Relaxed surfaces of VNbSe2 (P63/mmc)

Miller indices refer to the conventional cell with roughly a = 3.5 Å, c = 13.2 Å. A slab's termination, or an adsorbate's site, needn't be the most stable one. Unless it was free, the lattice is the bulk crystal's, which may come from another functional.

A (21-30) slab (24 Nb, 48 Se and 24 V atoms), relaxed in r2SCAN+rVV10:
96
Lattice="9.2589 0 0 0 13.2238 0 0 0 28.0504" pbc="T T F"
Se 9.114 1.509 7.059
Se 9.114 5.103 7.059
Se 3.977 8.06 7.696
Se 3.977 11.776 7.696
V 2.038 0.253 7.76
V 2.038 6.359 7.76
Nb 1.415 3.306 8.101
Se 5.775 1.679 8.187
Se 5.775 4.932 8.187
Nb 2.08 9.918 8.233
V 7.729 0.17 8.83
Nb 7.851 3.306 8.778
V 7.729 6.441 8.83
Se 0.55 7.907 8.981
Se 0.55 11.929 8.981
Nb 8.249 9.918 9.375
Se 2.674 1.632 9.692
Se 2.674 4.98 9.692
Nb 4.137 9.918 9.674
V 4.65 6.622 9.801
V 4.65 13.214 9.801
Nb 4.733 3.306 10.019
Se 6.544 8.185 10.337
Se 6.544 11.65 10.337
Nb 1.312 9.918 10.71
Se 8.477 1.608 10.751
Se 8.477 5.004 10.751
V 1.203 0.034 11.121
Nb 1.234 3.306 11.147
V 1.203 6.578 11.121
Se 3.228 8.145 11.469
Se 3.228 11.691 11.469
Se 5.279 1.547 11.909
Se 5.279 5.065 11.909
Nb 7.195 3.306 12.336
Nb 7.231 9.918 12.262
V 7.314 6.629 12.368
V 7.314 13.207 12.368
Se 0.002 8.237 12.677
Se 0.002 11.598 12.677
Se 1.85 1.624 13.088
Se 1.85 4.988 13.088
V 3.848 0.026 13.414
Nb 3.906 3.306 13.361
V 3.848 6.586 13.414
Nb 3.928 9.918 13.417
Se 5.868 8.219 13.782
Se 5.868 11.617 13.782
Se 7.82 1.607 14.276
Se 7.82 5.005 14.276
Nb 0.501 3.306 14.642
V 0.581 6.638 14.645
V 0.581 13.198 14.645
Nb 0.523 9.918 14.699
Se 2.579 8.236 14.971
Se 2.579 11.6 14.971
Se 4.427 1.625 15.383
Se 4.427 4.987 15.383
V 6.374 0.017 15.69
V 6.374 6.595 15.69
Nb 6.493 9.918 15.723
Nb 6.457 3.306 15.796
Se 8.409 8.159 16.15
Se 8.409 11.677 16.15
Se 1.201 1.534 16.591
Se 1.201 5.078 16.591
V 3.225 6.646 16.938
Nb 3.195 9.918 16.912
V 3.225 13.19 16.938
Nb 3.117 3.306 17.349
Se 5.211 8.22 17.308
Se 5.211 11.616 17.308
Se 7.144 1.573 17.721
Se 7.144 5.039 17.721
Nb 8.955 9.918 18.04
V 9.038 0.01 18.258
V 9.038 6.602 18.258
Nb 0.292 3.306 18.386
Se 1.755 8.244 18.367
Se 1.755 11.591 18.367
Nb 5.439 3.306 18.683
Se 3.879 1.295 19.078
Se 3.879 5.317 19.078
V 5.958 6.782 19.228
V 5.958 13.054 19.228
Nb 5.836 9.918 19.28
Nb 2.348 3.306 19.826
Se 7.912 8.292 19.872
Se 7.912 11.544 19.872
Nb 3.013 9.918 19.959
V 2.391 6.865 20.298
V 2.391 12.971 20.298
Se 0.451 1.448 20.363
Se 0.451 5.164 20.363
Se 4.574 8.12 20.999
Se 4.574 11.715 20.999

A (10-10) slab (16 Nb, 32 Se and 16 V atoms), relaxed in r2SCAN+rVV10:
64
Lattice="6.9739 0 0 0 13.2238 0 0 0 25.989" pbc="T T F"
Se 0.05 8.316 7.018
Se 0.05 11.525 7.018
Se 3.543 8.273 7.06
Se 3.543 11.568 7.06
V 1.741 6.878 8.262
V 5.356 6.878 8.279
Nb 1.783 9.92 8.321
Nb 5.271 9.92 8.329
V 1.741 12.962 8.262
V 5.356 12.963 8.279
Nb 1.954 3.308 8.996
Nb 5.073 3.308 9.011
Se 0.037 1.468 9.207
Se 0.037 5.149 9.207
Se 3.538 1.25 9.252
Se 3.538 5.367 9.252
Se 1.66 8.233 10.388
Se 5.172 8.228 10.391
Se 1.66 11.608 10.388
Se 5.172 11.612 10.391
Nb 3.304 3.308 11.07
Nb 6.811 3.308 11.167
Nb 3.435 9.92 11.353
Nb 6.9 9.92 11.392
V 6.869 0.021 11.451
V 3.374 6.637 11.507
V 6.869 6.595 11.451
V 3.374 13.203 11.507
Se 1.663 1.633 12.46
Se 5.139 1.594 12.48
Se 1.663 4.984 12.46
Se 5.139 5.023 12.48
Se 0.104 8.206 13.469
Se 3.581 8.245 13.489
Se 0.104 11.635 13.469
Se 3.581 11.596 13.489
V 1.87 0.025 14.442
V 1.87 6.591 14.442
V 5.348 6.633 14.498
V 5.348 13.207 14.498
Nb 1.809 3.308 14.596
Nb 5.317 3.308 14.557
Nb 5.407 9.92 14.782
Nb 1.941 9.92 14.879
Se 0.072 1.616 15.558
Se 3.584 1.621 15.562
Se 0.072 5 15.558
Se 3.584 4.996 15.562
Se 1.705 7.862 16.697
Se 5.206 8.08 16.742
Se 5.206 11.761 16.742
Se 1.705 11.979 16.697
Nb 0.17 9.92 16.938
Nb 3.29 9.92 16.953
Nb 3.46 3.308 17.628
Nb 6.947 3.308 17.62
V 3.502 0.266 17.687
V 6.861 0.266 17.67
V 3.502 6.351 17.687
V 6.861 6.351 17.67
Se 1.7 1.661 18.889
Se 5.194 1.704 18.93
Se 5.194 4.913 18.93
Se 1.7 4.956 18.889

A (10-14) slab (24 Nb, 48 Se and 24 V atoms), relaxed in r2SCAN+rVV10 with the first 32 atoms held:
96
Lattice="6.9739 0 0 0 17.9788 0 0 0 26.7681" pbc="T T F"
Se 0.058 2.536 11.87
Se 3.545 2.536 11.87
Se 1.685 7.112 11.944
Se 5.172 7.112 11.944
V 3.391 0 12.264
V 6.878 0 12.264
Nb 1.788 4.483 12.277
Nb 5.275 4.483 12.277
V 3.391 8.989 12.264
V 6.878 8.989 12.264
Nb 1.788 13.496 12.252
Nb 5.275 13.496 12.252
Se 1.685 10.867 12.584
Se 5.172 10.867 12.584
Se 0.058 15.443 12.659
Se 3.545 15.443 12.659
Se 1.685 0.473 14.109
Se 5.172 0.473 14.109
Se 0.058 5.049 14.184
Se 3.545 5.049 14.184
Nb 3.442 2.42 14.516
Nb 6.929 2.42 14.516
V 1.84 6.926 14.504
V 5.327 6.926 14.504
Nb 3.442 11.432 14.492
Nb 6.929 11.432 14.492
V 1.84 15.916 14.504
V 5.327 15.916 14.504
Se 0.058 8.804 14.824
Se 3.545 8.804 14.824
Se 1.685 13.38 14.899
Se 5.172 13.38 14.899
Se 0.004 6.746 7.315
Se 3.496 6.777 7.306
Se 1.688 11.182 7.328
Se 5.178 11.193 7.372
Se 5.228 14.933 7.669
Se 3.529 1.825 7.821
V 3.38 12.995 7.835
Se 1.625 15.013 7.848
Se 0.056 1.595 7.93
V 6.901 4.165 7.9
V 3.45 4.301 7.924
V 6.916 12.969 7.878
Nb 1.755 8.548 8.042
Nb 5.258 8.549 8.048
Nb 4.799 17.479 8.019
Nb 2.175 17.572 8.001
Se 1.699 4.673 9.631
Se 5.2 4.699 9.646
Nb 3.549 15.751 9.587
V 1.826 2.066 9.848
V 5.306 2.139 9.805
Se 0.047 9.295 9.795
Se 3.529 9.278 9.788
V 1.825 11.159 9.942
Nb 6.806 15.554 9.929
Nb 3.448 6.635 9.971
Nb 6.943 6.646 9.967
V 5.283 11.151 9.972
Se 3.537 13.049 10.323
Se 0.056 13.005 10.359
Se 1.654 17.51 10.466
Se 5.176 17.635 10.499
Se 0.054 16.26 16.27
Se 3.576 16.385 16.302
Se 1.693 2.867 16.445
Se 5.174 2.911 16.409
Nb 5.398 0.362 16.838
V 3.405 4.757 16.826
V 6.922 4.765 16.796
Nb 1.782 9.281 16.797
Nb 5.262 9.269 16.801
V 3.405 13.85 16.921
Se 1.701 6.638 16.98
Se 5.184 6.62 16.973
V 6.899 13.777 16.963
Se 0.031 11.217 17.122
Se 3.532 11.242 17.137
Nb 1.681 0.165 17.18
Nb 3.476 7.368 18.726
Nb 6.947 7.367 18.72
V 1.781 11.615 18.843
Se 5.174 14.32 18.838
Nb 3.055 16.322 18.768
Nb 0.432 16.416 18.75
Se 3.605 0.903 18.919
V 1.849 2.921 18.933
V 5.289 2.946 18.89
V 5.304 11.75 18.868
Se 1.702 14.09 18.948
Se 0.002 0.982 19.098
Se 0.052 4.723 19.396
Se 3.542 4.733 19.44
Se 1.735 9.139 19.462
Se 5.227 9.17 19.454

A (11-20) slab (16 Nb, 32 Se and 16 V atoms), relaxed in r2SCAN+rVV10:
64
Lattice="6.0903 0 0 0 13.2238 0 0 0 27.1008" pbc="T T F"
Se 5.036 1.481 6.955
Se 5.036 5.131 6.955
Se 1.054 8.093 6.955
Se 1.054 11.743 6.955
V 3.045 0 7.59
V 3.045 6.612 7.59
Nb 3.408 3.306 7.934
Nb 2.683 9.918 7.934
V 0 0 8.786
V 0 6.612 8.786
Nb 5.601 3.306 8.996
Nb 0.489 9.918 8.996
Se 1.935 1.531 9.159
Se 1.935 5.081 9.159
Se 4.155 8.143 9.159
Se 4.155 11.692 9.159
Nb 3.228 3.306 10.671
Nb 2.862 9.918 10.671
Se 5.128 1.48 10.869
Se 5.128 5.132 10.869
Se 0.963 8.091 10.869
Se 0.963 11.744 10.869
V 3.045 0 10.974
V 3.045 6.612 10.974
Nb 6.035 3.306 12.618
Nb 0.056 9.918 12.618
V 0 0 12.722
Se 2.029 1.655 12.662
Se 2.029 4.957 12.662
V 0 6.612 12.722
Se 4.061 8.267 12.662
Se 4.061 11.569 12.662
V 3.045 0 14.379
Se 5.074 1.655 14.438
Se 5.074 4.957 14.438
V 3.045 6.612 14.379
Se 1.016 8.267 14.438
Se 1.016 11.569 14.438
Nb 2.99 3.306 14.483
Nb 3.101 9.918 14.483
V 0 0 16.127
V 0 6.612 16.127
Se 2.083 1.48 16.232
Se 2.083 5.132 16.232
Se 4.008 8.091 16.232
Se 4.008 11.744 16.232
Nb 0.183 3.306 16.429
Nb 5.907 9.918 16.429
Se 4.981 1.531 17.942
Se 4.981 5.081 17.942
Se 1.11 8.143 17.942
Se 1.11 11.692 17.942
Nb 2.556 3.306 18.104
Nb 3.534 9.918 18.104
V 3.045 0 18.315
V 3.045 6.612 18.315
Nb 0.363 3.306 19.167
Nb 5.728 9.918 19.167
V 0 0 19.511
V 0 6.612 19.511
Se 1.991 1.481 20.146
Se 1.991 5.131 20.146
Se 4.1 8.093 20.146
Se 4.1 11.743 20.146
